Relaxed structures: CaLaCo4As4

Films of CaLaCo4As4 with (101) faces were cut to different thicknesses. Each has the bulk's composition, and bare surfaces. The in-plane lattice was held at the bulk's, and all atoms relaxed.

CaLaCo4As4 (P4/mmm), spin-polarized, relaxed in PBEsol:
{"group": "P4/mmm", "cell": {"a": 3.964, "c": 10.318}, "sites": [["As", "2g", 0, 0, 0.3566], ["As", "2h", 0.5, 0.5, 0.1294], ["Ca", "1a", 0, 0, 0], ["Co", "4i", 0, 0.5, 0.242], ["La", "1d", 0.5, 0.5, 0.5]]}

The (101) surface of CaLaCo4As4 (P4/mmm), 3.7 Å film, spin-polarized, relaxed in PBEsol:
10
Lattice="11.0532 0 0 0 3.9641 0 0 0 15.7429" pbc="T T F"
As 5.697 0 5.94
Co 6.565 1.982 6.581
As 0.73 1.982 7.06
Co 1.508 0 7.778
Ca 9.631 0 7.871
La 4.104 1.982 7.871
Co 6.7 0 7.965
As 7.479 1.982 8.683
Co 1.643 1.982 9.162
As 2.512 0 9.803

The (101) surface of CaLaCo4As4 (P4/mmm), 3.7 Å film, spin-polarized, relaxed in r2SCAN (doubtful):
10
Lattice="11.0779 0 0 0 4.0313 0 0 0 15.7429" pbc="T T F"
As 5.519 0 5.754
Co 6.525 2.016 6.375
As 0.767 2.016 7.181
Co 6.734 0 7.695
Ca 9.652 0 7.871
La 4.113 2.016 7.871
Co 1.493 0 8.047
As 7.46 2.016 8.561
Co 1.701 2.016 9.368
As 2.708 0 9.989

The (101) surface of CaLaCo4As4 (P4/mmm), 7.4 Å film, spin-polarized, relaxed in PBEsol:
20
Lattice="11.0532 0 0 0 3.9641 0 0 0 19.4435" pbc="T T F"
As 6.479 0 6.534
As 1.045 1.982 6.5
Co 1.706 0 7.268
Co 7.152 1.982 7.293
Ca 9.679 0 7.584
La 4.121 1.982 7.562
Co 6.642 0 8.882
Co 1.087 1.982 8.859
As 2.113 0 9.444
As 7.652 1.982 9.448
As 4.674 0 10
As 10.187 1.982 9.996
Co 0.144 0 10.562
Co 5.699 1.982 10.585
Ca 8.16 0 11.859
La 2.665 1.982 11.881
Co 5.08 0 12.176
Co 10.688 1.982 12.15
As 0.307 0 12.909
As 5.741 1.982 12.943

The (101) surface of CaLaCo4As4 (P4/mmm), 7.4 Å film, spin-polarized, relaxed in r2SCAN (doubtful):
20
Lattice="11.0779 0 0 0 4.0313 0 0 0 19.4435" pbc="T T F"
As 5.907 0 6.247
As 0.779 2.016 6.653
Co 6.889 2.016 6.831
Co 1.483 0 7.382
La 3.889 2.016 7.545
Ca 9.796 0 7.951
Co 6.61 0 8.479
Co 0.988 2.016 9.017
As 7.639 2.016 8.978
As 2.005 0 9.55
As 4.796 0 9.893
Co 5.813 2.016 10.426
As 10.241 2.016 10.465
Co 0.191 0 10.965
Ca 8.083 0 11.492
La 2.912 2.016 11.899
Co 5.318 0 12.062
Co 10.991 2.016 12.613
As 6.022 2.016 12.791
As 0.894 0 13.197

The (101) surface of CaLaCo4As4 (P4/mmm), 11.1 Å film, spin-polarized, relaxed in PBEsol:
30
Lattice="11.0532 0 0 0 3.9641 0 0 0 23.1442" pbc="T T F"
As 6.199 0 6.517
As 0.863 1.982 6.466
Co 1.537 0 7.202
Co 6.982 1.982 7.199
La 4.048 1.982 7.611
Ca 9.687 0 7.734
Co 6.601 0 8.84
Co 0.97 1.982 8.843
As 2.053 0 9.33
As 7.681 1.982 9.292
As 4.743 0 10.148
As 10.212 1.982 10.214
Co 0.212 0 10.714
Co 5.83 1.982 10.653
Ca 8.209 0 11.572
La 2.682 1.982 11.572
Co 5.151 0 12.431
Co 10.587 1.982 12.491
As 6.205 1.982 12.931
As 0.621 0 12.996
As 3.311 0 13.814
As 8.736 1.982 13.853
Co 9.816 0 14.304
Co 4.394 1.982 14.302
Ca 6.731 0 15.41
La 1.316 1.982 15.533
Co 3.826 0 15.942
Co 9.435 1.982 15.945
As 10.218 0 16.627
As 4.501 1.982 16.678

The (101) surface of CaLaCo4As4 (P4/mmm), 14.8 Å film, spin-polarized, relaxed in PBEsol:
40
Lattice="11.0532 0 0 0 3.9641 0 0 0 26.8448" pbc="T T F"
As 6.239 0 6.514
As 0.908 1.982 6.467
Co 1.577 0 7.21
Co 7.006 1.982 7.203
La 4.071 1.982 7.623
Ca 9.69 0 7.683
Co 6.613 0 8.843
Co 0.997 1.982 8.839
As 2.085 0 9.345
As 7.688 1.982 9.299
As 4.764 0 10.175
As 10.194 1.982 10.162
Co 0.181 0 10.616
Co 5.842 1.982 10.654
Ca 8.22 0 11.608
La 2.716 1.982 11.615
Co 10.537 1.982 12.442
Co 5.133 0 12.466
As 0.58 0 12.886
As 6.223 1.982 12.929
As 8.772 1.982 13.916
As 3.361 0 13.959
Co 9.862 0 14.379
Co 4.457 1.982 14.403
Ca 6.775 0 15.236
La 1.226 1.982 15.23
Co 3.761 0 16.229
Co 9.153 1.982 16.191
As 10.231 0 16.67
As 4.801 1.982 16.683
As 1.856 0 17.5
As 7.307 1.982 17.545
Co 8.381 0 18.002
Co 2.945 1.982 18.006
Ca 5.305 0 19.162
La 10.924 1.982 19.222
Co 2.365 0 19.635
Co 7.989 1.982 19.641
As 8.756 0 20.331
As 3.034 1.982 20.377

The (101) surface of CaLaCo4As4 (P4/mmm), 14.8 Å film, spin-polarized, relaxed in r2SCAN (doubtful):
40
Lattice="11.0779 0 0 0 4.0313 0 0 0 26.8448" pbc="T T F"
As 6.05 0 6.375
As 0.863 2.016 6.367
Co 6.981 2.016 6.992
Co 1.537 0 7.11
La 3.988 2.016 7.566
Ca 9.785 0 7.739
Co 6.644 0 8.65
Co 1.004 2.016 8.738
As 7.689 2.016 9.133
As 2.049 0 9.275
As 4.861 0 10.129
As 10.235 2.016 10.179
Co 0.182 0 10.615
Co 5.891 2.016 10.593
Ca 8.23 0 11.549
La 2.73 2.016 11.571
Co 5.155 0 12.447
Co 10.563 2.016 12.478
As 0.562 0 12.888
As 6.233 2.016 12.883
As 3.388 0 13.957
As 8.795 2.016 13.962
Co 9.874 0 14.397
Co 4.465 2.016 14.367
Ca 6.798 0 15.295
La 1.22 2.016 15.274
Co 3.769 0 16.23
Co 9.137 2.016 16.252
As 10.168 0 16.716
As 4.793 2.016 16.666
As 1.901 0 17.57
As 7.339 2.016 17.712
Co 2.946 2.016 18.107
Co 8.385 0 18.195
Ca 5.243 0 19.105
La 11.041 2.016 19.278
Co 2.413 0 19.734
Co 8.047 2.016 19.853
As 8.978 0 20.47
As 3.088 2.016 20.477
